Relaxed structures: amorphous Sb31Ge7S50Se12

A learned potential made each cell by melting and quenching, and DFT then relaxed it at 0 K.

A cell of the glass, with its volume free (Ge7S49Sb30Se12), relaxed in r2SCAN+rVV10:
98
Lattice="14.0621 0 0 0 14.0621 0 0 0 14.0621" pbc="T T T"
S 2.753 4.038 0.173
Ge 11.622 1.409 0.477
Sb 6.454 0.742 0.647
Ge 0.893 11.629 0.642
S 7.006 8.205 0.757
Sb 0.843 1.445 0.933
Se 3.188 11.047 0.9
Sb 1.949 6.099 1.098
Se 9.713 2.653 1.152
S 6.083 3.089 1.531
Ge 3.673 13.29 1.549
Se 9.869 9.861 1.606
Se 13.255 8.467 1.687
Sb 7.49 10.868 2.103
S 12.874 1.002 2.279
Se 0.168 4.761 2.542
S 10.648 6.015 2.459
Sb 10.98 12.023 2.539
S 5.631 13.407 2.613
S 14.046 11.788 2.692
S 2.212 0.216 2.848
Sb 3.962 3.116 2.826
S 3.8 5.752 2.97
Ge 12.729 6.578 2.955
S 8.675 12.871 3.07
Sb 10.722 3.679 3.321
Sb 7.516 1.943 4.044
S 2.023 8.919 4.02
Sb 13.72 9.608 3.97
S 8.569 4.125 4.359
S 7.517 9.111 4.685
S 10.867 0.638 4.759
Sb 2.249 6.157 4.945
Se 11.537 10.864 4.91
Se 5.297 2.813 5.04
S 12.957 7.312 5.043
S 4.49 10.771 5.27
Sb 9.629 8.223 5.64
S 2.324 3.641 5.672
Sb 13.917 3.508 5.858
Sb 9.322 13.088 5.973
S 4.135 7.288 6.155
Sb 5.055 13.178 6.185
S 7.799 0.925 6.336
S 0.501 10.807 6.434
Sb 2.651 9.317 6.49
Ge 11.674 1.087 6.789
S 13.914 1.224 6.835
Sb 6.332 9.696 6.797
S 9.172 6.134 6.959
S 10.82 3.034 7.5
S 6.82 12.067 7.485
S 2.901 13.139 7.469
Sb 13.199 9.067 7.643
S 1.176 7.71 7.725
S 13.902 4.769 7.945
Se 9.237 9.601 7.857
Sb 6.286 4.911 8.004
S 10.93 13.456 7.975
Se 5.237 1.617 8.195
Sb 2.822 2.775 8.706
S 6.38 7.208 8.886
Se 3.813 9.757 8.911
S 3.96 4.959 9.03
Sb 8.846 7.251 9.143
Sb 12.519 3.249 9.345
Ge 3.331 12.031 9.321
Sb 8.258 1.864 9.707
S 7.851 4.298 9.844
S 12.865 9.904 9.917
S 11.75 5.387 10.332
Ge 4.996 0.777 10.43
S 1.437 12.362 10.452
S 5.108 12.627 10.545
Se 9.089 12.62 10.588
S 3.039 1.638 10.977
S 1.264 4.08 11.019
Sb 0.559 6.429 11.015
Sb 0.997 10.038 11.023
S 7.521 9.493 11.095
S 10.172 2.168 11.224
Sb 11.205 13.943 11.353
S 6.678 1.543 11.653
Sb 3.59 4.651 11.898
S 2.771 6.996 12.084
S 6.256 6.28 12.178
Sb 8.954 10.902 12.546
Sb 5.808 8.667 12.697
Sb 11.409 5.081 12.798
S 9.868 7.081 12.779
S 12.969 2.298 13.061
S 13.483 6.387 13.243
Se 13.649 10.32 13.21
S 0.696 13.524 13.566
S 10.642 13.596 13.742
S 4.174 0.472 13.817
S 7.002 11.734 13.815
Sb 7.972 6.084 13.963

A cell of the glass, with its volume free (Ge7S51Sb32Se12), relaxed in r2SCAN+rVV10:
102
Lattice="14.2652 0 0 0 14.2652 0 0 0 14.2652" pbc="T T T"
Sb 1.634 3.994 0.123
S 2.456 6.46 0.278
S 3.699 2.62 0.526
S 11.149 11.117 0.595
S 8.898 7.891 0.689
Sb 0.361 7.695 0.754
Sb 2.505 13.346 0.831
S 5.931 6.127 0.91
Sb 7.914 3.024 1.005
S 11.448 0.217 1.465
S 0.687 0.654 1.479
S 7.917 0.73 1.799
S 8.101 11.201 2.073
S 13.653 5.981 2.25
Se 9.901 3.878 2.525
S 1.612 8.906 2.52
Sb 0.41 11.051 2.526
Sb 11.349 6.782 2.612
Sb 4.283 6.78 2.662
Sb 10.417 11.3 2.933
S 2.985 4.742 3.027
S 2.506 12.16 3.009
S 5.378 13.223 3.247
S 5.471 2.38 3.401
Se 11.854 9.158 3.63
S 13.001 2.845 3.724
Sb 10.758 1.765 3.762
Ge 6.678 11.492 3.798
S 5.308 9.735 4.009
S 8.469 8.183 4.509
Ge 5.964 0.61 4.633
S 5.772 5.934 4.609
S 2.054 1.368 4.654
Se 13.11 13.587 4.695
S 8.155 0.396 4.948
S 11.282 5.936 4.945
Ge 14.11 1.434 5.015
Sb 4.368 3.97 4.959
Sb 0.757 7.364 5.548
Sb 8.492 4.847 5.559
S 0.807 4.897 5.584
S 7.597 11.479 5.805
Sb 6.7 9.127 5.971
S 1.1 10.88 6.022
Sb 10.284 7.875 6.186
Sb 3.249 12.442 6.182
Se 10.297 2.911 6.356
S 11.732 10.884 6.414
S 5.005 0.443 6.631
Se 3.129 7.547 6.622
S 6.755 3.463 6.783
Sb 13.649 12.417 6.976
Sb 2.55 1.773 7.06
Sb 8.213 1.499 7.154
Se 13.984 1.989 7.338
Sb 13.352 4.753 7.306
S 8.912 6.265 7.523
S 13.476 7.536 7.503
S 4.316 10.945 7.843
S 10.788 13.796 7.816
S 2.059 13.771 7.94
Sb 2.399 9.437 8.265
Ge 10.677 11.553 8.253
S 8.709 10.57 8.586
S 0.646 4.764 9.231
S 5.457 5.625 9.322
S 4.447 2.086 9.849
Ge 11.092 0.384 9.895
S 11.439 2.57 9.928
S 11.69 6.376 9.961
S 8.001 2.754 10.072
Sb 14.113 6.915 10.063
Ge 5.991 3.679 10.205
Se 11.842 10.768 10.168
Sb 7.026 0.458 10.254
S 3.931 8.66 10.259
Sb 9.766 9.231 10.47
Se 1.477 11.482 10.615
S 13.015 13.872 10.682
Sb 13.748 2.019 10.839
Sb 3.7 12.934 10.949
Se 9.316 13.649 11.089
Sb 4.659 6.381 11.552
S 2.18 3.864 11.971
S 6.889 7.35 11.971
S 2.237 0.307 12.121
Sb 2.624 9.741 12.151
Sb 3.928 2.18 12.394
S 5.769 3.99 12.415
Sb 11.488 6.026 12.39
S 8.657 10.453 12.374
Se 5.911 0.307 12.644
S 13.874 5.809 12.558
S 11.715 8.517 12.773
S 4.365 11.37 12.761
Se 9.379 2.355 13.246
S 13.162 2.427 13.206
Ge 9.993 9.477 13.851
Sb 13.304 0.093 14.034
Sb 6.562 8.303 14.214
Se 0.779 11.565 14.196
Sb 9.394 14.245 14.252

A cell of the glass, with its volume free (Ge7S49Sb30Se12), relaxed in r2SCAN+rVV10:
98
Lattice="14.032 0 0 0 14.032 0 0 0 14.032" pbc="T T T"
Ge 3.101 3.563 0.338
S 9.809 10.04 0.406
S 4.572 1.94 0.509
Se 0.814 3.04 0.505
S 4.187 7.834 0.514
Sb 12.331 7.73 0.694
S 6.153 12.893 0.729
S 0.621 6.685 0.839
Sb 5.405 10.15 0.799
S 11.869 12.962 0.875
Sb 9.446 12.458 1.078
Sb 11.923 1.547 1.573
S 0.852 13.609 1.629
Se 11.626 4.399 1.787
S 3.886 4.908 2.028
S 3.388 10.841 2.213
S 13.365 9.122 2.434
Se 9.428 1.273 2.547
S 7.972 5.003 2.698
S 6.835 9.535 2.908
S 10.113 7.729 3.01
Sb 2.796 13.627 3.16
Sb 13.427 12.406 3.279
S 6.206 1.72 3.386
Sb 4.322 3.152 3.588
S 9.869 11.634 3.81
S 2.274 2.076 3.973
Sb 10.091 5.464 4.015
Sb 6.639 6.531 4.1
Sb 3.912 9.207 4.103
Sb 7.141 11.583 4.235
Ge 10.152 13.805 4.253
Sb 11.833 8.858 4.375
S 12.291 0.195 4.686
S 1.365 12.693 4.842
S 5.322 4.53 5.334
S 12.648 6.669 5.252
Se 2.097 5.489 5.435
S 4.602 11.208 5.42
Sb 7.182 2.734 5.543
Se 1.646 9.226 5.472
S 8.716 0.114 5.972
Se 8.362 6.492 5.953
S 7.911 10.323 6.153
S 5.048 7.807 6.54
Se 5.335 1.426 6.832
Sb 2.167 3.486 7.121
Sb 2.597 7.446 7.069
S 10.53 3.072 7.204
S 10.717 8.877 7.431
Sb 5.811 10.125 7.388
S 13.079 11.745 7.406
Sb 11.865 6.686 7.617
Sb 10.395 0.639 7.764
Se 2.459 13.371 7.817
S 7.154 4.302 8.163
Se 13.914 4.062 8.286
S 5.983 12.379 8.354
S 3.711 4.517 8.751
S 13.71 7.767 8.838
Ge 0.371 12.847 8.821
Ge 9.084 3.377 8.872
S 7.184 8.743 8.985
S 3.569 9.898 9.03
Sb 5.43 2.745 9.102
Sb 11.815 10.327 9.076
S 9.682 11.74 9.126
S 8.777 1.264 9.525
S 13.344 0.629 9.665
Sb 3.913 12.331 9.721
Sb 0.879 5.838 9.884
Ge 8.466 10.173 10.137
S 9.988 4.716 10.368
S 0.77 11.782 10.756
Sb 8.014 6.27 10.858
S 10.013 8.855 11.087
Sb 4.199 8.804 11.28
S 2.443 1.136 11.402
S 6.209 4.741 11.462
S 5.741 0.282 11.61
S 1.856 8.158 11.635
S 13.283 5.303 11.711
Se 6.759 10.725 11.702
Sb 0.29 14.021 11.833
Se 3.032 5.022 12.525
Sb 11.143 10.66 12.526
S 3.595 10.757 12.691
Ge 7.059 12.882 12.739
S 9.18 13.38 12.692
S 13.063 9.191 12.858
S 11.589 1.906 13.204
Sb 3.831 14.011 13.154
Ge 0.772 5.095 13.304
Sb 10.57 4.17 13.436
Se 8.437 6.787 13.387
S 8.457 2.953 13.755
Sb 6.854 4.778 13.93
Sb 2.075 9.001 14.006

A cell of the glass, with its volume free (Ge7S51Sb32Se12), relaxed in r2SCAN+rVV10:
102
Lattice="14.3398 0 0 0 14.3398 0 0 0 14.3398" pbc="T T T"
Sb 8.614 12.143 0.017
S 9.946 3.081 0.237
S 13.174 8.077 0.234
Ge 4.26 2.263 0.406
Sb 1.588 9.224 0.427
Se 6.271 13.177 0.361
S 6.369 6.009 0.476
Se 4.058 10.476 0.514
Sb 1.012 0.914 0.586
Sb 8.045 1.403 0.626
S 2.434 7.014 1.01
S 10.285 6.56 1.207
S 7.746 9.279 1.225
S 0.278 12.995 1.261
S 11.971 10.904 1.835
Sb 4.532 12.398 2.243
Sb 9.744 4.404 2.27
Se 7.185 4.947 2.256
Sb 5.559 8.818 2.281
S 10.809 14.152 2.373
Sb 12.391 8.671 2.547
S 4.795 2.46 2.594
S 12.886 2.308 2.741
S 1.52 4.326 3.18
Sb 9.91 11.957 3.184
Se 0.722 8.497 3.502
S 1.857 0.758 3.69
S 5.825 10.862 3.655
Ge 2.951 2.692 3.815
S 4.305 6.008 3.798
Ge 11.919 0.755 4.06
Ge 13.928 3.691 4.148
S 12.672 5.487 4.249
Se 7.813 13.481 4.333
S 2.036 11.906 4.413
Sb 8.453 1.606 4.463
S 6.754 8.065 4.716
Sb 9.199 8.58 5.008
Sb 6.342 5.683 5.143
Sb 2.461 9.597 5.128
S 13.32 13.737 5.133
S 11.2 11.534 5.191
S 4.683 14.253 5.262
Ge 0.646 0.775 5.574
S 10.626 1.568 5.657
Sb 2.969 5.548 5.801
S 3.666 3.14 5.867
S 9.465 6.367 6.045
Sb 13.928 6.896 5.976
S 12.201 8.609 6.109
Ge 3.119 12.938 6.097
S 14.276 2.815 6.185
S 7.23 2.082 6.54
Sb 6.437 14.129 7.038
Se 8.437 9.87 7.121
Sb 9.701 12.17 7.05
S 4.901 6.23 7.191
S 1.078 9.613 7.168
S 4.254 11.428 7.287
S 1.696 14.191 7.3
S 12.873 5.73 7.902
Sb 10.942 7.242 7.879
Se 10.081 4.514 8.764
S 11.241 11.375 8.783
Sb 2.78 10.178 8.885
Se 4.967 0.778 9.059
Sb 12.035 1.979 9.071
S 2.116 5.804 9.119
S 9.95 0.688 9.152
Sb 3.651 3.852 9.188
S 13.29 14.275 9.49
Sb 7.513 4.433 9.563
S 7.628 6.905 9.676
S 1.36 11.944 9.714
S 7.884 12.734 9.772
Sb 0.413 4.483 10.377
Sb 5.315 7.222 10.395
Sb 11.212 13.253 10.36
S 2.056 2.65 10.601
Sb 7.016 10.576 10.623
S 5.118 4.814 11.046
Ge 10.518 4.388 11.114
Sb 6.144 13.955 11.06
S 4.975 11.735 11.292
S 11.93 2.734 11.513
S 8.428 4.033 11.817
Se 11.359 6.48 11.872
Se 1.925 9.097 12.154
Sb 1.481 11.708 12.159
S 13.423 11.229 12.416
S 0.569 5.713 12.52
S 8.683 10.555 12.459
Se 14.326 0.493 12.589
S 5.678 8.229 12.627
Sb 2.941 5.888 13.22
S 9.046 14.33 13.196
Se 6.213 2.611 13.502
Sb 7.902 7.65 13.686
Sb 12.831 13.095 13.898
S 2.588 3.613 14.162
Sb 12.303 5.783 14.206
S 3.349 0.269 14.279

A cell of the glass, with its volume free (Ge7S49Sb30Se12), relaxed in r2SCAN+rVV10:
98
Lattice="14.1169 0 0 0 14.1169 0 0 0 14.1169" pbc="T T T"
S 11.766 1.4 0.18
Se 12.075 8.435 0.498
S 3.422 12.657 0.565
Se 4.574 5.633 1.077
Sb 6.715 4.119 1.303
Sb 10.114 6.969 1.29
Se 12.829 11.794 1.282
S 1.248 6.453 1.531
Sb 12.077 3.42 1.688
Sb 5.653 8.349 1.825
Ge 8.645 10.74 1.935
S 1.934 3.286 2.101
S 9.092 12.884 2.135
Sb 1.437 8.72 2.43
S 10.068 2.695 2.817
Sb 11.413 13.457 2.754
Sb 1.757 0.632 2.89
Ge 3.815 4.16 2.881
S 6.641 10.534 2.911
Se 11.747 6.097 3.101
S 5.676 2.999 3.248
S 9.972 9.402 3.165
S 3.763 8.674 3.306
Se 7.03 6.921 3.564
S 1.387 12.243 3.744
Sb 0.917 5.444 3.765
S 13.749 1.176 4.062
Sb 9.824 4.738 4.354
S 3.228 5.356 4.644
S 0.751 7.886 4.669
Sb 8.134 8.936 4.814
S 11.848 12.123 4.794
Se 3.099 1.407 5.001
Sb 4.856 13.633 5.284
Sb 14.02 13.178 5.425
S 9.946 7.301 5.737
Sb 2.936 10.306 5.769
Se 9.5 1.035 5.913
Sb 11.907 8.861 5.87
S 11.542 4.06 5.953
S 5.005 9.087 6.481
S 7.6 12.033 6.67
S 7.868 4.079 6.768
S 5.856 1.114 6.867
S 3.614 12.399 7.025
Ge 7.793 0.057 7.229
Sb 1.2 2.952 7.312
S 10.348 9.904 7.45
S 1.123 10.322 7.549
Sb 9.953 3.083 7.576
Sb 7.791 6.463 7.643
S 12.837 7.258 7.642
S 3.385 3.618 8.143
Sb 10.578 12.275 8.102
S 1.152 0.639 8.181
Sb 5.764 10.752 8.172
Sb 1.009 8.117 8.528
S 12.916 12.297 8.879
Sb 12.974 0.645 9.102
S 5.833 5.846 9.147
S 7.495 9.026 9.146
S 8.67 0.601 9.24
S 13.897 3.773 9.226
S 9.63 5.914 9.201
Sb 4.012 1.616 9.446
Sb 11.209 7.772 9.621
S 4.027 9.144 9.945
Ge 5.873 7.821 10.089
S 6.17 2.487 10.228
Se 9.575 11.509 10.448
S 5.837 12.74 10.411
S 0.056 9.143 10.555
Ge 7.948 13.205 10.744
Ge 1.121 3.966 11.009
S 1.992 6.01 11.052
S 12.238 6.107 11.065
S 10.692 2.752 11.185
S 2.88 12.112 11.358
S 13.605 0.473 11.453
Se 2.74 2.382 11.653
Sb 5.534 4.115 11.941
Sb 0.063 7.21 12.136
S 7.914 4.969 12.238
Sb 4.755 9.951 12.204
Ge 12.504 2.173 12.348
S 6.041 7.765 12.296
Sb 4.462 13.738 12.606
S 13.93 3.853 12.847
S 8.19 14.008 12.826
Sb 10.651 9.72 12.851
Sb 9.225 3.132 13.177
Se 11.805 12.003 13.303
Sb 1.67 11.522 13.405
Se 2.668 9.059 13.542
S 5.81 2.499 13.823
Se 6.579 12.948 13.914
S 10.915 4.853 14.04
S 8.462 9.808 14.021

A cell of the glass, with its volume free (Ge7S51Sb32Se12), relaxed in r2SCAN+rVV10:
102
Lattice="14.2158 0 0 0 14.2158 0 0 0 14.2158" pbc="T T T"
S 3.355 13.12 0.216
Se 0.608 1.988 0.285
S 13.056 5.322 0.469
Sb 4.529 1.849 0.572
S 3.438 8.84 0.585
Se 12.063 8.776 0.568
Se 2.426 5.356 0.79
Ge 7.383 13.918 0.793
Sb 10.117 10.553 0.999
S 0.687 10.748 1.031
S 9.581 14.147 1.005
Sb 9.975 6.251 1.295
S 8.679 8.461 1.425
Se 6.59 11.768 1.442
S 6.483 1.345 1.983
S 11.076 2.932 1.992
Sb 0.367 6.193 2.217
Sb 2.89 10.638 2.235
S 7.914 5.451 2.485
S 3.357 2.769 2.558
Sb 12.494 13.086 3.079
S 5.563 8.424 3.159
Se 0.245 0.492 3.313
S 11.401 6.438 3.36
Ge 11.851 4.246 3.632
S 3.941 13.7 3.608
Sb 9.658 1.85 3.707
Se 14.208 4.1 3.767
Sb 7.72 7.44 3.978
Sb 12.933 9.358 4.014
Se 3.145 5.754 4.271
Ge 3.995 1.6 4.353
Se 2.051 9.43 4.392
S 10.886 14.094 4.649
S 10.487 9.668 4.655
S 13.499 11.629 4.828
S 7.502 13.157 4.866
Sb 5.257 12.207 5.037
Sb 4.183 7.946 5.158
Se 5.871 2.565 5.332
S 10.677 3.435 5.329
S 6.421 6.017 5.574
Sb 1.247 13.899 5.601
S 2.383 1.881 5.883
S 13.189 8.113 6.119
Sb 1.769 5.142 6.426
Ge 11.018 8.536 6.513
Sb 8.748 11.795 6.602
S 10.054 6.551 6.679
S 7.151 9.886 6.787
S 13.805 0.525 7.217
S 4.742 13.348 7.175
Sb 6.465 0.92 7.287
S 1.879 7.402 7.541
Sb 7.729 6.614 7.58
Sb 12.449 12.726 7.603
S 7.854 4.199 8.093
S 3.578 4.524 8.119
Sb 5.014 10.274 8.063
S 10.928 9.787 8.374
Sb 9.808 0.549 8.543
S 0.128 11.459 8.501
Se 11.458 3.317 8.662
S 8.142 12.842 8.725
S 4.884 7.918 8.9
S 0.079 4.992 9.036
Sb 13.258 9.382 9.218
S 5.402 1.806 9.329
Sb 2.96 1.847 9.503
Sb 2.265 6.034 9.586
S 11.554 13.621 9.792
Sb 9.371 4.046 10.008
S 8.433 8.032 10.165
S 5.907 10.895 10.26
Se 8.522 1.63 10.504
Sb 12.99 3.76 10.745
Se 3.524 13.714 10.707
S 14.198 1.59 10.886
Sb 6.179 8.544 10.877
S 12.67 10.432 11.386
S 3.217 3.335 11.541
Sb 5.534 4.143 11.487
S 11.527 6.967 11.474
S 2.31 10.712 11.843
S 4.827 6.557 12.031
Sb 9.391 8.046 12.448
Ge 12.732 8.53 12.518
Sb 1.8 13.054 12.462
S 11.251 2.197 12.74
S 0.624 7.765 12.725
Sb 10.309 13.904 12.792
Ge 13.233 1.237 12.922
S 6.649 14.065 12.909
S 8.289 5.821 12.978
S 9.599 11.18 13.009
S 6.745 9.055 13.181
Sb 0.692 4.363 13.395
Sb 5.295 12.007 13.355
S 12.643 13.363 13.447
Ge 1.676 9.548 13.632
S 5.943 3.845 13.899
Sb 6.302 6.665 14.19
